Relaxed structures: P6/mmm NbB2(0001) on Fm-3m Co2MnSi(110)

8 cells of NbB2(0001) on 3 of Co2MnSi(110), with [1-100] along [001]; the film is strained by +3.9% and −4.6% in the plane and +0.2% along its normal. The learned potential PET-MAD placed the film on the substrate, for up to three pairs of terminations. DFT then relaxed up to 6 Å on each side of the interface, with the rest of the substrate held and the rest of the film rigid, and the same atoms of each slab alone.

The interface (64 B, 36 Co, 18 Mn, 32 Nb and 18 Si atoms), relaxed in r2SCAN+rVV10:
168
Lattice="0 5.573 0 -11.8221 0 0 0 0 38.4" pbc="T T F"
Si -9.852 0 7.377
Si -5.911 0 7.377
Si -1.97 0 7.377
Co -7.881 1.393 7.377
Co -3.941 1.393 7.377
Co 0 1.393 7.377
Mn -9.852 2.787 7.377
Mn -5.911 2.787 7.377
Mn -1.97 2.787 7.377
Co -7.881 4.18 7.377
Co -3.941 4.18 7.377
Co 0 4.18 7.377
Mn -7.881 0 9.347
Mn -3.941 0 9.347
Mn 0 0 9.347
Co -9.852 1.393 9.347
Co -5.911 1.393 9.347
Co -1.97 1.393 9.347
Si -7.881 2.787 9.347
Si -3.941 2.787 9.347
Si 0 2.787 9.347
Co -9.852 4.18 9.347
Co -5.911 4.18 9.347
Co -1.97 4.18 9.347
Si -9.852 0 11.318
Si -5.911 0 11.318
Si -1.97 0 11.318
Co -7.881 1.393 11.318
Co -3.941 1.393 11.318
Co 0 1.393 11.318
Mn -9.852 2.787 11.318
Mn -5.911 2.787 11.318
Mn -1.97 2.787 11.318
Co -7.881 4.18 11.318
Co -3.941 4.18 11.318
Co 0 4.18 11.318
Mn -7.884 0.003 13.27
Mn -3.937 0.003 13.269
Co -9.852 1.393 13.3
Co -5.911 1.389 13.289
Co -1.969 1.393 13.3
Si -7.885 2.789 13.277
Si -3.937 2.789 13.277
Si 0 2.776 13.284
Co -9.852 4.181 13.294
Co -5.911 4.195 13.275
Co -1.97 4.181 13.294
Mn 0 5.572 13.292
Co -7.882 1.377 15.25
Co -3.942 1.376 15.248
Mn -5.912 2.811 15.229
Co -7.879 4.207 15.234
Co -3.944 4.209 15.232
Co -0.001 4.156 15.245
Si -9.853 0.014 15.283
Si -5.912 0.017 15.276
Si -1.971 0.014 15.284
Co -0.001 1.372 15.296
Mn -9.858 2.789 15.282
Mn -1.965 2.789 15.281
Si -7.927 2.763 17.065
Si -3.901 2.765 17.055
Si -11.818 2.744 17.238
Mn -0.005 5.436 17.218
Mn -4.027 0.002 17.271
Co -9.867 1.403 17.332
Co -1.954 1.411 17.336
Co -5.912 1.566 17.318
Co -9.758 4.19 17.302
Co -5.91 4.156 17.255
Co -2.067 4.184 17.304
Mn -7.79 5.571 17.269
Nb -5.891 0.464 19.535
Nb -10.342 3.307 19.531
Nb -1.442 3.311 19.534
Nb -7.353 3.367 19.516
Nb -4.427 3.364 19.512
Nb -2.89 0.542 19.576
Nb -11.8 0.639 19.59
Nb -8.892 0.551 19.576
B -7.366 1.479 21.103
B -4.415 1.478 21.101
B -8.84 2.396 21.121
B -5.891 2.375 21.103
B -2.941 2.394 21.12
B -11.801 4.277 21.111
B -8.85 4.263 21.124
B -5.891 4.25 21.127
B -2.932 4.262 21.126
B -10.327 5.168 21.136
B -7.373 5.168 21.131
B -4.409 5.167 21.131
B -1.454 5.167 21.137
B -10.32 1.497 21.159
B -1.461 1.496 21.158
B -11.802 2.401 21.161
Nb -11.802 0.541 22.831
Nb -8.842 0.534 22.82
Nb -5.891 0.53 22.809
Nb -2.94 0.534 22.82
Nb -10.323 3.328 22.816
Nb -7.367 3.318 22.817
Nb -4.414 3.318 22.818
Nb -1.458 3.327 22.817
B -10.324 1.476 24.47
B -7.369 1.476 24.47
B -4.413 1.476 24.47
B -1.458 1.476 24.47
B -11.802 2.389 24.47
B -8.846 2.389 24.47
B -5.891 2.389 24.47
B -2.935 2.389 24.47
B -11.802 4.262 24.47
B -8.846 4.262 24.47
B -5.891 4.262 24.47
B -2.935 4.262 24.47
B -10.324 5.176 24.47
B -7.369 5.176 24.47
B -4.413 5.176 24.47
B -1.458 5.176 24.47
Nb -11.802 0.539 26.133
Nb -8.846 0.539 26.133
Nb -5.891 0.539 26.133
Nb -2.935 0.539 26.133
Nb -10.324 3.325 26.133
Nb -7.369 3.325 26.133
Nb -4.413 3.325 26.133
Nb -1.458 3.325 26.133
B -10.325 1.474 27.791
B -7.37 1.474 27.791
B -4.414 1.474 27.791
B -1.459 1.474 27.791
B -11.802 2.388 27.791
B -8.846 2.388 27.791
B -5.891 2.388 27.791
B -2.935 2.388 27.791
B -11.803 4.26 27.791
B -8.848 4.26 27.791
B -5.892 4.26 27.791
B -2.937 4.26 27.791
B -10.324 5.174 27.791
B -7.368 5.174 27.791
B -4.413 5.174 27.791
B -1.457 5.174 27.791
Nb -11.803 0.536 29.462
Nb -8.847 0.536 29.462
Nb -5.892 0.536 29.462
Nb -2.936 0.536 29.462
Nb -10.325 3.323 29.462
Nb -7.369 3.323 29.462
Nb -4.414 3.323 29.462
Nb -1.458 3.323 29.462
B -10.325 1.477 31.105
B -7.369 1.477 31.105
B -4.414 1.477 31.105
B -1.458 1.477 31.105
B -11.802 2.381 31.102
B -8.846 2.381 31.102
B -5.891 2.381 31.102
B -2.935 2.381 31.102
B -11.803 4.264 31.105
B -8.847 4.264 31.105
B -5.891 4.264 31.105
B -2.936 4.264 31.105
B -10.324 5.167 31.102
B -7.369 5.167 31.102
B -4.413 5.167 31.102
B -1.458 5.167 31.102

The strained slab of P6/mmm NbB2(0001) alone (64 B and 32 Nb atoms), relaxed in r2SCAN+rVV10:
96
Lattice="0 5.573 0 -11.8221 0 0 0 0 25.6" pbc="T T F"
Nb -11.799 0.769 7.08
Nb -8.844 0.769 7.08
Nb -5.888 0.769 7.08
Nb -2.932 0.769 7.08
Nb -10.321 3.555 7.08
Nb -7.366 3.555 7.08
Nb -4.41 3.555 7.08
Nb -1.455 3.555 7.08
B -10.321 1.713 8.57
B -7.366 1.713 8.57
B -4.41 1.713 8.57
B -1.455 1.713 8.57
B -11.799 2.611 8.57
B -8.844 2.611 8.57
B -5.888 2.611 8.57
B -2.932 2.611 8.57
B -11.799 4.499 8.57
B -8.844 4.499 8.57
B -5.888 4.499 8.57
B -2.932 4.499 8.57
B -10.321 5.398 8.57
B -7.366 5.398 8.57
B -4.41 5.398 8.57
B -1.455 5.398 8.57
Nb -11.799 0.769 10.248
Nb -8.844 0.769 10.248
Nb -5.888 0.769 10.248
Nb -2.932 0.769 10.248
Nb -10.321 3.555 10.248
Nb -7.366 3.555 10.248
Nb -4.41 3.555 10.248
Nb -1.455 3.555 10.248
B -10.321 1.705 11.919
B -7.366 1.705 11.919
B -4.41 1.705 11.919
B -1.455 1.705 11.919
B -11.799 2.619 11.918
B -8.844 2.619 11.918
B -5.888 2.619 11.918
B -2.932 2.619 11.918
B -11.799 4.492 11.919
B -8.844 4.492 11.919
B -5.888 4.492 11.919
B -2.932 4.492 11.919
B -10.321 5.405 11.918
B -7.366 5.405 11.918
B -4.41 5.405 11.918
B -1.455 5.405 11.918
Nb -11.799 0.768 13.582
Nb -8.843 0.768 13.582
Nb -5.888 0.768 13.582
Nb -2.932 0.768 13.582
Nb -10.321 3.555 13.582
Nb -7.366 3.555 13.582
Nb -4.41 3.555 13.582
Nb -1.455 3.555 13.582
B -10.322 1.704 15.24
B -7.367 1.704 15.24
B -4.411 1.704 15.24
B -1.456 1.704 15.24
B -11.799 2.617 15.24
B -8.843 2.617 15.24
B -5.888 2.617 15.24
B -2.932 2.617 15.24
B -11.8 4.49 15.24
B -8.845 4.49 15.24
B -5.889 4.49 15.24
B -2.934 4.49 15.24
B -10.321 5.404 15.24
B -7.365 5.404 15.24
B -4.41 5.404 15.24
B -1.454 5.404 15.24
Nb -11.8 0.766 16.912
Nb -8.844 0.766 16.912
Nb -5.889 0.766 16.912
Nb -2.933 0.766 16.912
Nb -10.322 3.553 16.912
Nb -7.367 3.553 16.912
Nb -4.411 3.553 16.912
Nb -1.456 3.553 16.912
B -10.322 1.707 18.555
B -7.366 1.707 18.555
B -4.411 1.707 18.555
B -1.455 1.707 18.555
B -11.799 2.61 18.551
B -8.843 2.61 18.551
B -5.888 2.61 18.551
B -2.932 2.61 18.551
B -11.8 4.493 18.555
B -8.844 4.493 18.555
B -5.889 4.493 18.555
B -2.933 4.493 18.555
B -10.321 5.397 18.551
B -7.366 5.397 18.551
B -4.41 5.397 18.551
B -1.455 5.397 18.551

The interface (64 B, 36 Co, 18 Mn, 32 Nb and 18 Si atoms), relaxed in r2SCAN+rVV10:
168
Lattice="0 5.573 0 -11.8221 0 0 0 0 38.4" pbc="T T F"
Si -9.852 0 7.585
Si -5.911 0 7.585
Si -1.97 0 7.585
Co -7.881 1.393 7.585
Co -3.941 1.393 7.585
Co 0 1.393 7.585
Mn -9.852 2.787 7.585
Mn -5.911 2.787 7.585
Mn -1.97 2.787 7.585
Co -7.881 4.18 7.585
Co -3.941 4.18 7.585
Co 0 4.18 7.585
Mn -7.881 0 9.555
Mn -3.941 0 9.555
Mn 0 0 9.555
Co -9.852 1.393 9.555
Co -5.911 1.393 9.555
Co -1.97 1.393 9.555
Si -7.881 2.787 9.555
Si -3.941 2.787 9.555
Si 0 2.787 9.555
Co -9.852 4.18 9.555
Co -5.911 4.18 9.555
Co -1.97 4.18 9.555
Si -9.852 0 11.525
Si -5.911 0 11.525
Si -1.97 0 11.525
Co -7.881 1.393 11.525
Co -3.941 1.393 11.525
Co 0 1.393 11.525
Mn -9.852 2.787 11.525
Mn -5.911 2.787 11.525
Mn -1.97 2.787 11.525
Co -7.881 4.18 11.525
Co -3.941 4.18 11.525
Co 0 4.18 11.525
Mn -7.882 0 13.489
Mn -3.936 0 13.485
Mn -0.004 0 13.485
Co -9.85 1.387 13.491
Co -5.913 1.387 13.491
Co -1.97 1.395 13.521
Si -7.882 2.787 13.503
Si -3.938 2.787 13.49
Si -0.003 2.787 13.49
Co -9.85 4.186 13.491
Co -5.913 4.187 13.49
Co -1.97 4.178 13.521
Mn -9.837 2.787 15.425
Mn -5.926 2.787 15.424
Si -9.845 0 15.47
Si -5.918 0 15.469
Si -1.97 0 15.507
Co -7.881 1.342 15.496
Co -11.821 1.368 15.475
Co -3.942 1.368 15.473
Mn -1.97 2.787 15.519
Co -11.821 4.205 15.474
Co -7.881 4.231 15.496
Co -3.942 4.205 15.473
Si -11.755 2.787 17.277
Si -7.881 2.787 17.257
Si -4.009 2.787 17.275
Co -9.829 1.424 17.407
Co -5.933 1.424 17.405
Co -9.829 4.15 17.407
Co -5.933 4.15 17.405
Mn -11.786 0 17.526
Mn -3.978 0 17.524
Co -1.971 1.425 17.581
Co -1.971 4.147 17.581
Mn -7.881 0.001 17.83
B -10.871 1.841 19.292
B -4.899 1.841 19.292
B -7.886 1.882 19.306
B -10.871 3.728 19.292
B -7.886 3.689 19.307
B -4.899 3.728 19.293
B -9.389 0.934 19.372
B -6.381 0.935 19.371
B -3.371 0.924 19.407
B -0.577 0.924 19.407
B -9.389 4.635 19.373
B -6.381 4.634 19.371
B -3.371 4.645 19.407
B -0.577 4.645 19.408
B -1.974 1.888 19.531
B -1.974 3.682 19.532
Nb -7.885 0 21.026
Nb -9.366 2.784 21.061
Nb -6.404 2.784 21.06
Nb -3.471 2.784 21.084
Nb -0.477 2.784 21.085
Nb -10.84 5.572 21.067
Nb -4.93 5.572 21.067
Nb -1.974 5.571 21.171
B -9.357 0.928 22.708
B -6.413 0.928 22.708
B -3.462 0.94 22.735
B -0.486 0.94 22.735
B -10.828 1.847 22.72
B -7.885 1.845 22.699
B -4.943 1.847 22.72
B -1.974 1.857 22.734
B -10.828 3.723 22.72
B -7.885 3.724 22.699
B -4.943 3.723 22.72
B -1.974 3.713 22.734
B -9.357 4.642 22.708
B -6.413 4.642 22.708
B -3.462 4.63 22.735
B -0.486 4.63 22.735
Nb -9.363 2.785 24.389
Nb -6.407 2.785 24.389
Nb -3.452 2.785 24.389
Nb -0.496 2.785 24.389
Nb -10.841 5.572 24.389
Nb -7.885 5.572 24.389
Nb -4.93 5.572 24.389
Nb -1.974 5.572 24.389
B -9.363 0.935 26.053
B -6.407 0.935 26.053
B -3.452 0.935 26.053
B -0.496 0.935 26.053
B -10.841 1.849 26.053
B -7.885 1.849 26.053
B -4.93 1.849 26.053
B -1.974 1.849 26.053
B -10.841 3.722 26.053
B -7.885 3.722 26.053
B -4.93 3.722 26.053
B -1.974 3.722 26.053
B -9.363 4.635 26.053
B -6.407 4.635 26.053
B -3.452 4.635 26.053
B -0.496 4.635 26.053
Nb -9.363 2.785 27.692
Nb -6.407 2.785 27.692
Nb -3.451 2.785 27.692
Nb -0.496 2.785 27.692
Nb -10.84 5.572 27.692
Nb -7.885 5.572 27.692
Nb -4.929 5.572 27.692
Nb -1.974 5.572 27.692
B -9.364 0.938 29.418
B -6.408 0.938 29.418
B -3.453 0.938 29.418
B -0.497 0.938 29.418
B -10.841 1.845 29.418
B -7.886 1.845 29.418
B -4.93 1.845 29.418
B -1.975 1.845 29.418
B -10.841 3.725 29.418
B -7.886 3.725 29.418
B -4.931 3.725 29.418
B -1.975 3.725 29.418
B -9.363 4.631 29.418
B -6.408 4.631 29.418
B -3.452 4.631 29.418
B -0.497 4.631 29.418
Nb -9.362 2.786 30.926
Nb -6.406 2.786 30.926
Nb -3.451 2.786 30.926
Nb -0.495 2.786 30.926
Nb -10.839 5.572 30.926
Nb -7.884 5.572 30.926
Nb -4.928 5.572 30.926
Nb -1.973 5.572 30.926

The strained slab of P6/mmm NbB2(0001) alone (64 B and 32 Nb atoms), relaxed in r2SCAN+rVV10:
96
Lattice="0 5.573 0 -11.8221 0 0 0 0 25.6" pbc="T T F"
B -9.367 1.603 7.058
B -6.411 1.604 7.059
B -3.455 1.603 7.058
B -0.5 1.603 7.058
B -10.845 2.526 7.058
B -7.89 2.525 7.058
B -4.932 2.525 7.058
B -1.978 2.526 7.058
B -10.844 4.39 7.058
B -7.888 4.389 7.058
B -4.934 4.39 7.058
B -1.978 4.39 7.059
B -9.366 5.311 7.058
B -6.412 5.313 7.058
B -3.456 5.311 7.058
B -0.5 5.312 7.058
Nb -10.844 0.671 8.722
Nb -7.889 0.671 8.722
Nb -4.933 0.671 8.722
Nb -1.978 0.671 8.722
Nb -9.367 3.458 8.722
Nb -6.411 3.458 8.722
Nb -3.455 3.458 8.722
Nb -0.5 3.458 8.722
B -9.367 1.607 10.346
B -6.411 1.608 10.346
B -3.455 1.608 10.346
B -0.5 1.608 10.346
B -10.844 2.521 10.346
B -7.889 2.521 10.346
B -4.933 2.521 10.346
B -1.978 2.521 10.346
B -10.844 4.394 10.346
B -7.889 4.394 10.346
B -4.933 4.394 10.346
B -1.978 4.394 10.346
B -9.367 5.308 10.346
B -6.411 5.308 10.346
B -3.455 5.308 10.346
B -0.5 5.308 10.346
Nb -10.844 0.671 12.018
Nb -7.889 0.671 12.018
Nb -4.933 0.671 12.018
Nb -1.978 0.671 12.018
Nb -9.367 3.458 12.018
Nb -6.411 3.458 12.018
Nb -3.455 3.458 12.018
Nb -0.5 3.458 12.018
B -9.367 1.608 13.682
B -6.411 1.608 13.682
B -3.455 1.608 13.682
B -0.5 1.608 13.682
B -10.844 2.522 13.681
B -7.889 2.522 13.681
B -4.933 2.522 13.681
B -1.978 2.522 13.681
B -10.844 4.395 13.682
B -7.889 4.395 13.682
B -4.933 4.395 13.682
B -1.978 4.395 13.682
B -9.367 5.308 13.681
B -6.411 5.308 13.681
B -3.455 5.308 13.681
B -0.5 5.308 13.681
Nb -10.844 0.671 15.32
Nb -7.888 0.671 15.32
Nb -4.933 0.671 15.32
Nb -1.977 0.671 15.32
Nb -9.366 3.458 15.32
Nb -6.411 3.458 15.32
Nb -3.455 3.458 15.32
Nb -0.5 3.458 15.32
B -9.367 1.611 17.047
B -6.412 1.611 17.047
B -3.456 1.611 17.047
B -0.501 1.611 17.047
B -10.845 2.518 17.047
B -7.889 2.518 17.047
B -4.934 2.518 17.047
B -1.978 2.518 17.047
B -10.845 4.397 17.047
B -7.89 4.397 17.047
B -4.934 4.397 17.047
B -1.978 4.397 17.047
B -9.367 5.304 17.047
B -6.411 5.304 17.047
B -3.456 5.304 17.047
B -0.5 5.304 17.047
Nb -10.843 0.672 18.555
Nb -7.888 0.672 18.555
Nb -4.932 0.672 18.555
Nb -1.976 0.672 18.555
Nb -9.365 3.458 18.555
Nb -6.41 3.458 18.555
Nb -3.454 3.458 18.555
Nb -0.499 3.458 18.555
